Relaxed structures: P-6m2 LiPd(10-10) on I4/m Hf5Te4(110)

12 cells of LiPd(10-10) on 5 of Hf5Te4(110), with [1-211] along [1-13]; the film is strained by +2.1% and +1.9% in the plane and −1.1% along its normal. The learned potential PET-MAD placed the film on the substrate, for up to three pairs of terminations. DFT then relaxed up to 6 Å on each side of the interface, with the rest of the substrate held and the rest of the film rigid, and the same atoms of each slab alone.

The interface (50 Hf, 60 Li, 60 Pd and 40 Te atoms), relaxed in r2SCAN+rVV10:
210
Lattice="5.6602 7.5406 0 -13.2071 7.5406 0 0 0 38.4" pbc="T T F"
Te -9.435 5.839 6.748
Te -5.662 5.839 6.748
Te -1.888 5.839 6.748
Te 1.885 5.839 6.748
Te -7.548 13.38 6.748
Hf -11.324 7.97 7.167
Hf -7.551 7.97 7.167
Hf -3.777 7.97 7.167
Hf -0.004 7.97 7.167
Hf 3.77 7.97 7.167
Te -3.774 2.562 7.467
Te -0.001 2.562 7.467
Te -9.434 10.103 7.467
Te -5.661 10.103 7.467
Te -1.887 10.103 7.467
Hf -7.547 5.094 8.851
Hf -3.773 5.094 8.851
Hf 0 5.094 8.851
Hf 3.773 5.094 8.851
Hf -5.66 12.634 8.851
Hf -9.438 7.534 9.36
Hf -5.664 7.534 9.36
Hf -1.891 7.534 9.36
Hf 1.883 7.534 9.36
Hf 5.656 7.534 9.36
Hf -1.887 2.426 9.719
Hf -11.32 9.966 9.719
Hf -7.547 9.966 9.719
Hf -3.773 9.966 9.719
Hf 0 9.966 9.719
Te -5.66 5.004 11.071
Te -1.887 5.004 11.071
Te 1.887 5.004 11.071
Te -7.547 12.544 11.071
Te -3.773 12.544 11.071
Hf -11.32 7.104 11.737
Hf -7.547 7.104 11.737
Hf -3.773 7.104 11.737
Hf 0 7.104 11.737
Hf 3.773 7.104 11.737
Te 0 1.761 11.846
Te -9.434 9.302 11.846
Te -5.66 9.302 11.846
Te -1.887 9.302 11.846
Te 1.887 9.302 11.846
Te -7.547 5.779 14.314
Te -3.773 5.779 14.314
Te 0 5.779 14.314
Te 3.773 5.779 14.314
Te -5.66 13.32 14.314
Hf 0 0.436 14.423
Hf -9.434 7.977 14.423
Hf -5.66 7.977 14.423
Hf -1.887 7.977 14.423
Hf 1.887 7.977 14.423
Te 1.879 2.543 15.042
Te -1.889 2.552 15.047
Te -7.526 10.093 15.024
Te -3.776 10.08 15.042
Te 0.003 10.078 15.033
Hf -5.647 5.105 16.419
Hf 1.891 5.108 16.412
Hf -3.806 12.643 16.433
Hf -7.476 12.66 16.411
Hf -1.918 5.117 16.462
Hf -0.012 7.509 16.835
Hf -7.589 7.556 16.843
Hf 3.799 7.566 16.828
Hf -3.769 7.537 16.861
Hf -11.267 7.551 16.863
Hf -3.785 2.498 17.215
Hf -0.014 2.507 17.227
Hf -9.403 10.046 17.187
Hf -1.884 10.008 17.206
Hf -5.664 10.057 17.228
Te -7.555 4.977 18.604
Te 0.015 5.026 18.649
Te -9.377 12.551 18.559
Te -3.817 5.008 18.716
Te -5.645 12.58 18.741
Hf -5.791 7.139 19.248
Te -1.913 1.907 19.34
Hf 2.053 7.098 19.292
Te 0.003 9.223 19.252
Te -3.763 9.322 19.291
Te -11.282 9.377 19.257
Te -7.554 9.443 19.344
Hf -7.56 14.716 19.267
Hf -9.358 7.114 19.404
Hf -1.93 7.019 19.461
Pd -3.192 3.717 21.306
Pd -0.711 5.145 21.317
Pd -7.595 6.23 21.328
Pd -4.598 12.725 21.312
Pd -9.469 9.671 21.402
Pd -6.977 11.131 21.413
Pd 4.228 7.393 21.474
Pd -11.997 8.354 21.545
Pd 1.785 6.193 21.64
Pd -5.006 7.35 21.648
Pd -2.56 8.561 21.611
Pd -0.104 9.904 21.679
Li -2.357 11.258 21.726
Li -9.207 12.354 21.744
Li 1.519 3.519 21.896
Li -5.394 4.862 21.887
Li -0.979 2.424 21.988
Li -4.782 9.993 21.969
Li -7.247 8.63 22.088
Li 2.15 8.798 22.078
Li -2.9 6.055 22.233
Li -0.34 7.457 22.196
Li -6.815 13.55 22.196
Li -9.775 7.389 22.363
Pd -1.934 4.237 23.738
Pd -8.888 5.476 23.727
Pd -0.093 0.472 23.835
Pd -4.425 3.045 23.826
Pd 0.512 5.466 23.822
Pd -6.401 6.752 23.82
Pd -10.762 9.285 23.827
Pd -8.255 10.518 23.751
Pd -5.724 11.789 23.757
Pd 3.092 6.764 23.866
Pd -3.823 8.027 23.941
Pd -1.34 9.268 23.925
Li -6.682 4.225 24.359
Li 2.753 4.246 24.4
Li -2.25 1.755 24.499
Li 0.254 2.977 24.48
Li -4.199 5.503 24.503
Li -11.111 6.742 24.508
Li -1.631 6.749 24.521
Li 0.911 8.036 24.51
Li -6.034 9.293 24.464
Li -3.517 10.556 24.454
Li -7.977 12.999 24.494
Li -8.538 8.032 24.555
Pd -3.185 3.624 26.141
Pd -0.709 4.854 26.141
Pd -7.635 6.103 26.123
Pd -12.015 8.648 26.147
Pd -9.489 9.916 26.136
Pd -6.991 11.154 26.11
Pd -4.476 12.411 26.115
Pd 1.801 6.117 26.152
Pd -5.131 7.381 26.171
Pd 4.334 7.387 26.165
Pd -2.577 8.647 26.21
Pd -0.045 9.922 26.157
Li -1.014 2.357 26.906
Li 1.502 3.614 26.906
Li -5.416 4.871 26.906
Li -2.901 6.128 26.906
Li -9.819 7.385 26.906
Li -0.385 7.385 26.906
Li -7.303 8.641 26.906
Li 2.131 8.641 26.906
Li -4.787 9.898 26.906
Li -2.272 11.155 26.906
Li -9.19 12.412 26.906
Li -6.674 13.668 26.906
Pd -0.068 0.471 28.495
Pd -4.47 2.984 28.495
Pd -1.955 4.241 28.495
Pd -8.873 5.498 28.495
Pd 0.561 5.498 28.495
Pd -6.357 6.754 28.495
Pd 3.077 6.754 28.495
Pd -3.841 8.011 28.495
Pd -10.759 9.268 28.495
Pd -1.326 9.268 28.495
Pd -8.244 10.525 28.495
Pd -5.728 11.781 28.495
Li -2.265 1.731 29.28
Li 0.251 2.987 29.28
Li -6.667 4.244 29.28
Li 2.767 4.244 29.28
Li -4.151 5.501 29.28
Li -11.069 6.758 29.28
Li -1.636 6.758 29.28
Li -8.554 8.014 29.28
Li 0.88 8.014 29.28
Li -6.038 9.271 29.28
Li -3.522 10.528 29.28
Li -7.925 13.042 29.28
Pd -3.216 3.608 30.82
Pd -0.7 4.865 30.82
Pd -7.618 6.122 30.82
Pd 1.816 6.122 30.82
Pd -5.102 7.378 30.82
Pd 4.331 7.378 30.82
Pd -12.02 8.635 30.82
Pd -2.587 8.635 30.82
Pd -9.505 9.892 30.82
Pd -0.071 9.892 30.82
Pd -6.989 11.149 30.82
Pd -4.473 12.405 30.82
Li -1.016 2.353 31.71
Li 1.5 3.61 31.71
Li -5.419 4.867 31.71
Li -2.903 6.124 31.71
Li -9.821 7.38 31.71
Li -0.387 7.38 31.71
Li -7.305 8.637 31.71
Li 2.128 8.637 31.71
Li -4.79 9.894 31.71
Li -2.274 11.151 31.71
Li -9.192 12.408 31.71
Li -6.676 13.664 31.71

The strained slab of P-6m2 LiPd(10-10) alone (60 Li and 60 Pd atoms), relaxed in r2SCAN+rVV10:
120
Lattice="5.6602 7.5406 0 -13.2071 7.5406 0 0 0 24" pbc="T T F"
Pd -3.202 3.626 6.975
Pd -0.689 4.881 6.974
Pd -7.607 6.139 6.976
Pd 1.827 6.139 6.976
Pd -5.091 7.396 6.975
Pd 4.34 7.399 6.977
Pd -12.009 8.652 6.973
Pd -2.577 8.655 6.976
Pd -9.494 9.908 6.974
Pd -0.06 9.909 6.975
Pd -6.979 11.165 6.975
Pd -4.464 12.422 6.974
Li 1.514 3.628 7.148
Li -5.406 4.881 7.145
Li -2.264 11.169 7.15
Li -9.18 12.423 7.148
Li -1.002 2.37 7.159
Li -2.89 6.14 7.156
Li -9.807 7.398 7.16
Li -0.376 7.396 7.152
Li -7.292 8.654 7.151
Li 2.14 8.656 7.156
Li -4.778 9.911 7.159
Li -6.665 13.683 7.152
Pd -0.058 0.486 9.222
Pd -4.462 3.001 9.22
Pd -1.946 4.258 9.222
Pd -8.867 5.514 9.221
Pd 0.566 5.516 9.221
Pd -6.35 6.774 9.221
Pd 3.083 6.772 9.222
Pd -3.833 8.027 9.222
Pd -10.751 9.282 9.22
Pd -1.318 9.287 9.222
Pd -8.237 10.54 9.221
Pd -5.721 11.797 9.221
Li -2.265 1.742 9.716
Li 0.252 3 9.712
Li -6.668 4.261 9.712
Li 2.764 4.255 9.718
Li -4.151 5.511 9.714
Li -11.07 6.768 9.717
Li -1.636 6.772 9.72
Li -8.552 8.024 9.72
Li 0.878 8.031 9.712
Li -6.039 9.284 9.72
Li -3.521 10.539 9.717
Li -7.928 13.051 9.714
Pd -3.202 3.627 11.503
Pd -0.686 4.884 11.505
Pd -7.604 6.14 11.504
Pd 1.83 6.139 11.504
Pd -5.089 7.398 11.504
Pd 4.347 7.397 11.504
Pd -12.004 8.655 11.505
Pd -2.572 8.653 11.505
Pd -9.49 9.909 11.504
Pd -0.055 9.909 11.504
Pd -6.975 11.167 11.504
Pd -4.46 12.422 11.504
Li -1 2.369 12.223
Li 1.515 3.626 12.223
Li -5.403 4.882 12.223
Li -2.887 6.139 12.223
Li -9.805 7.396 12.223
Li -0.371 7.396 12.223
Li -7.29 8.652 12.223
Li 2.144 8.653 12.223
Li -4.774 9.909 12.223
Li -2.258 11.166 12.223
Li -9.176 12.423 12.223
Li -6.661 13.68 12.223
Pd -0.054 0.482 13.812
Pd -4.457 2.995 13.812
Pd -1.941 4.252 13.812
Pd -8.859 5.509 13.812
Pd 0.575 5.509 13.812
Pd -6.343 6.766 13.812
Pd 3.09 6.766 13.812
Pd -3.828 8.022 13.812
Pd -10.746 9.279 13.812
Pd -1.312 9.279 13.812
Pd -8.23 10.536 13.812
Pd -5.715 11.793 13.812
Li -2.251 1.742 14.596
Li 0.265 2.999 14.596
Li -6.653 4.255 14.596
Li 2.78 4.255 14.596
Li -4.138 5.512 14.596
Li -11.056 6.769 14.596
Li -1.622 6.769 14.596
Li -8.54 8.026 14.596
Li 0.894 8.026 14.596
Li -6.024 9.283 14.596
Li -3.509 10.539 14.596
Li -7.911 13.053 14.596
Pd -3.202 3.619 16.137
Pd -0.686 4.876 16.137
Pd -7.605 6.133 16.137
Pd 1.829 6.133 16.137
Pd -5.089 7.39 16.137
Pd 4.345 7.39 16.137
Pd -12.007 8.646 16.137
Pd -2.573 8.646 16.137
Pd -9.491 9.903 16.137
Pd -0.058 9.903 16.137
Pd -6.976 11.16 16.137
Pd -4.46 12.417 16.137
Li -1.003 2.365 17.026
Li 1.513 3.621 17.026
Li -5.405 4.878 17.026
Li -2.889 6.135 17.026
Li -9.807 7.392 17.026
Li -0.374 7.392 17.026
Li -7.292 8.648 17.026
Li 2.142 8.648 17.026
Li -4.776 9.905 17.026
Li -2.26 11.162 17.026
Li -9.178 12.419 17.026
Li -6.663 13.675 17.026
